Relaxed crystal structures

GaSiPN4 (R-3), relaxed in r2SCAN:
{"group": "R-3", "cell": {"a": 13.292, "c": 8.874}, "sites": [["P", "18f", 0.1941, 0.9824, 0.7558], ["Ga", "18f", 0.1907, 0.975, 0.4172], ["Si", "18f", 0.1936, 0.9846, 0.0824], ["N", "18f", 0.2221, 0.1179, 0.7685], ["N", "18f", 0.3203, 0.988, 0.7556], ["N", "18f", 0.1216, 0.9182, 0.9137], ["N", "18f", 0.1209, 0.9199, 0.6083]]}

GaSiPN4 (R3), relaxed in r2SCAN:
{"group": "R3", "cell": {"a": 13.352, "c": 8.82}, "sites": [["P", "9b", 0.1942, 0.9803, 0.756], ["Ga", "9b", 0.1923, 0.9788, 0.4237], ["Si", "9b", 0.1957, 0.9886, 0.0888], ["N", "9b", 0.2163, 0.1126, 0.7408], ["N", "9b", 0.3214, 0.9897, 0.7545], ["N", "9b", 0.1288, 0.9278, 0.9177], ["N", "9b", 0.1168, 0.9028, 0.6107], ["P", "9b", 0.8039, 0.0117, 0.255], ["Si", "9b", 0.8069, 0.0222, 0.588], ["Ga", "9b", 0.8069, 0.0182, 0.9206], ["N", "9b", 0.7863, 0.8818, 0.2403], ["N", "9b", 0.6733, 0.9936, 0.2564], ["N", "9b", 0.8722, 0.0734, 0.4137], ["N", "9b", 0.8771, 0.0866, 0.109]]}

Ga4Si3P4N12 (P-43n), relaxed in r2SCAN:
{"group": "P-43n", "cell": {"a": 8.22}, "sites": [["Si", "6d", 0.25, 0, 0.5], ["P", "6c", 0.25, 0.5, 0], ["Ga", "8e", 0.169, 0.169, 0.169], ["P", "2a", 0, 0, 0], ["N", "24i", 0.1337, 0.1421, 0.4001]]}

Ga4SbSi3P3N12 (P-43n), relaxed in r2SCAN:
{"group": "P-43n", "cell": {"a": 8.342}, "sites": [["Si", "6d", 0.25, 0, 0.5], ["P", "6c", 0.25, 0.5, 0], ["Ga", "8e", 0.1807, 0.1807, 0.1807], ["Sb", "2a", 0, 0, 0], ["N", "24i", 0.1369, 0.145, 0.4068]]}

Ga3Si6P3N16 (P1), relaxed in r2SCAN:
{"group": "P1", "cell": {"a": 7.751, "b": 7.789, "c": 5.731, "alpha": 88.09, "beta": 90.09, "gamma": 119.65}, "sites": [["Ga", "1a", 0.083, 0.514, 0.656], ["Ga", "1a", 0.5029, 0.5792, 0.6514], ["Ga", "1a", 0.5133, 0.0809, 0.1533], ["P", "1a", 0.4394, 0.9233, 0.6595], ["P", "1a", 0.5873, 0.4966, 0.1575], ["P", "1a", 0.9305, 0.4401, 0.1632], ["Si", "1a", 0.2628, 0.1738, 0.4664], ["Si", "1a", 0.8359, 0.084, 0.4401], ["Si", "1a", 0.9284, 0.7537, 0.4386], ["Si", "1a", 0.1737, 0.256, 0.9601], ["Si", "1a", 0.089, 0.8334, 0.9316], ["Si", "1a", 0.7545, 0.9156, 0.9602], ["N", "1a", 0.6749, 0.6083, 0.4008], ["N", "1a", 0.4041, 0.0586, 0.4591], ["N", "1a", 0.9444, 0.3401, 0.4129], ["N", "1a", 0.6222, 0.6586, 0.9507], ["N", "1a", 0.0471, 0.3898, 0.9636], ["N", "1a", 0.3454, 0.9494, 0.905], ["N", "1a", 0.298, 0.3154, 0.6988], ["N", "1a", 0.6857, 0.9999, 0.6992], ["N", "1a", -0.0121, 0.6926, 0.698], ["N", "1a", 0.3451, 0.322, 0.1958], ["N", "1a", 1.0202, 0.6835, 0.1932], ["N", "1a", 0.6971, -0.0044, 0.2001], ["N", "1a", 0.3505, 0.6999, 0.586], ["N", "1a", 0.694, 0.3628, 0.0939], ["N", "1a", 0.0112, 0.0067, 0.4421], ["N", "1a", 0.0087, 0.0035, 0.9568]]}

GaSiPN4 (I212121), relaxed in r2SCAN:
{"group": "I2_12_12_1", "cell": {"a": 6.64, "b": 6.577, "c": 6.363}, "sites": [["Ga", "4a", 0.8635, 0, 0.25], ["Si", "4b", 0.25, 0.8989, 0], ["P", "4c", 0, 0.25, 0.8615], ["N", "8d", 0.2957, 0.2614, 0.2874], ["N", "8d", 0.5325, 0.5488, 0.511]]}

Ga2BP3N8 (R3), relaxed in r2SCAN:
{"group": "R3", "cell": {"a": 13.018, "c": 8.597}, "sites": [["P", "9b", 0.1968, 0.9748, 0.762], ["Ga", "9b", 0.1975, 0.9806, 0.4162], ["B", "9b", 0.1966, 0.9912, 0.0892], ["N", "9b", 0.2193, 0.1137, 0.733], ["N", "9b", 0.323, 0.9816, 0.7531], ["N", "9b", 0.1311, 0.9342, 0.9275], ["N", "9b", 0.1128, 0.8975, 0.6099], ["P", "9b", 0.8073, 0.0079, 0.2481], ["P", "9b", 0.8059, 0.0222, 0.5878], ["Ga", "9b", 0.8133, 0.0178, 0.9246], ["N", "9b", 0.7884, 0.8772, 0.2289], ["N", "9b", 0.6706, 0.9911, 0.2555], ["N", "9b", 0.8709, 0.0684, 0.4193], ["N", "9b", 0.8822, 0.0953, 0.1105]]}

GaGePN4 (R3), relaxed in r2SCAN:
{"group": "R3", "cell": {"a": 13.611, "c": 8.996}, "sites": [["P", "9b", 0.1942, 0.9815, 0.756], ["Ga", "9b", 0.1917, 0.9763, 0.4244], ["Ge", "9b", 0.195, 0.9865, 0.0889], ["N", "9b", 0.2166, 0.1119, 0.7504], ["N", "9b", 0.3206, 0.9945, 0.7548], ["N", "9b", 0.1271, 0.9241, 0.9105], ["N", "9b", 0.1206, 0.9087, 0.6101], ["P", "9b", 0.8046, 0.0138, 0.2549], ["Ge", "9b", 0.8077, 0.0241, 0.5878], ["Ga", "9b", 0.8067, 0.017, 0.9216], ["N", "9b", 0.7829, 0.884, 0.2485], ["N", "9b", 0.6777, 0.9995, 0.2569], ["N", "9b", 0.8757, 0.0794, 0.4064], ["N", "9b", 0.8747, 0.0813, 0.1074]]}

GaSiPN4 (Cc), relaxed in r2SCAN:
{"group": "Cc", "cell": {"a": 7.94, "b": 13.38, "c": 5.72, "beta": 87.17}, "sites": [["Ga", "4a", 0.2985, 0.2122, 0.656], ["Si", "4a", 0.5332, 0.0404, 0.6552], ["P", "4a", 0.6779, 0.2438, 0.6509], ["Si", "4a", 0.2139, 0.9634, 0.4631], ["P", "4a", 0.4625, 0.6347, 0.4384], ["Ga", "4a", 0.8352, 0.9216, 0.4491], ["N", "4a", 0.621, 0.9774, 0.42], ["N", "4a", 0.2054, 0.8333, 0.4567], ["N", "4a", 0.6417, 0.7019, 0.4122], ["N", "4a", 0.3187, 0.0105, 0.6955], ["N", "4a", 0.85, 0.1721, 0.6783], ["N", "4a", 0.3515, 0.3463, 0.7202], ["N", "4a", 0.5262, 0.1679, 0.5939], ["N", "4a", 0.015, 0.0179, 0.4645]]}
